Relaxed crystal structures

BaC3P3O9NH10 (P-1), relaxed in r2SCAN:
{"group": "P-1", "cell": {"a": 7.668, "b": 8.478, "c": 9.139, "alpha": 101.79, "beta": 95.91, "gamma": 106.88}, "sites": [["Ba", "2i", 0.1069, 0.2759, 0.4443], ["C", "2i", 0.0846, 0.7194, 0.1279], ["C", "2i", 0.3529, 0.6654, 0.0203], ["C", "2i", 0.4029, 0.8378, 0.288], ["P", "2i", 0.0129, 0.1082, 0.8147], ["P", "2i", 0.2906, 0.6634, 0.8203], ["P", "2i", 0.3719, 0.6848, 0.4056], ["O", "2i", 0.0619, 0.0962, 0.6593], ["O", "2i", 0.107, 0.6908, 0.7966], ["O", "2i", 0.1315, 0.0506, 0.1702], ["O", "2i", 0.1859, 0.6495, 0.4533], ["O", "2i", 0.1947, 0.1613, 0.9353], ["O", "2i", 0.3068, 0.4987, 0.7296], ["O", "2i", 0.3742, 0.511, 0.3041], ["O", "2i", 0.4541, 0.8196, 0.8028], ["O", "2i", 0.4594, 0.2367, 0.4707], ["N", "2i", 0.2898, 0.7864, 0.131], ["H", "2i", 0.024, 0.6584, 0.0095], ["H", "2i", 0.0585, 0.6275, 0.1971], ["H", "2i", 0.1718, 0.1223, 0.0316], ["H", "2i", 0.2929, 0.5388, 0.0373], ["H", "2i", 0.3131, 0.899, 0.0984], ["H", "2i", 0.3724, 0.9481, 0.3505], ["H", "2i", 0.4522, 0.1207, 0.7251], ["H", "2i", 0.4922, 0.7987, 0.7007], ["H", "2i", 0.5036, 0.5055, 0.2882], ["H", "2i", 0.5031, 0.702, 0.0488]]}

Ba2SbI (R-3m), relaxed in r2SCAN:
{"group": "R-3m", "cell": {"a": 5.083, "c": 24.914}, "sites": [["Ba", "6c", 0, 0, 0.2612], ["Sb", "3a", 0, 0, 0], ["I", "3b", 0, 0, 0.5]]}

Cs4BaI6 (R-3c), relaxed in SCAN:
{"group": "R-3c", "cell": {"a": 14.931, "c": 18.634}, "sites": [["Cs", "18e", 0.3796, 0, 0.25], ["Cs", "6a", 0, 0, 0.25], ["Ba", "6b", 0, 0, 0], ["I", "36f", 0.1999, 0.0321, 0.1066]]}

Cs3K7BaSb4 (R3m), relaxed in r2SCAN:
{"group": "R3m", "cell": {"a": 12.128, "c": 14.86}, "sites": [["Ba", "3a", 0, 0, 0], ["Sb", "3a", 0, 0, 0.2473], ["Sb", "9b", 0.8377, 0.1623, 0.9307], ["K", "9b", 0.8267, 0.1733, 0.1721], ["K", "9b", 0.1777, 0.8223, 0.3522], ["K", "3a", 0, 0, 0.5603], ["Cs", "9b", 0.1779, 0.8221, 0.0954]]}

BaAl2I8 (P-4n2), relaxed in r2SCAN:
{"group": "P-4n2", "cell": {"a": 10.187, "c": 11.34}, "sites": [["Ba", "2a", 0, 0, 0], ["Al", "4f", 0.251, 0.249, 0.25], ["I", "8i", 0.2063, 1.0039, 0.2691], ["I", "8i", 0.1206, 0.3218, 0.0687]]}

Cs12BaI14 (R-3), relaxed in r2SCAN:
{"group": "R-3", "cell": {"a": 17.161, "c": 15.94}, "sites": [["Ba", "3a", 0, 0, 0], ["Cs", "18f", 0.1992, 0.9555, 0.1693], ["Cs", "18f", 0.1786, 0.9542, 0.659], ["I", "6c", 0, 0, 0.227], ["I", "18f", 0.1799, 0.9555, 0.9218], ["I", "18f", 0.1976, 0.9506, 0.414]]}

Na6BaI8 (Fm-3m), relaxed in r2SCAN:
{"group": "Fm-3m", "cell": {"a": 13.095}, "sites": [["Ba", "4a", 0, 0, 0], ["Na", "24d", 0, 0.25, 0.25], ["I", "8c", 0.25, 0.25, 0.25], ["I", "24e", 0.2593, 0, 0]]}

Rb6BaI8 (Fm-3m), relaxed in r2SCAN:
{"group": "Fm-3m", "cell": {"a": 14.812}, "sites": [["Ba", "4a", 0, 0, 0], ["Rb", "24d", 0, 0.25, 0.25], ["I", "8c", 0.25, 0.25, 0.25], ["I", "24e", 0.2333, 0, 0]]}
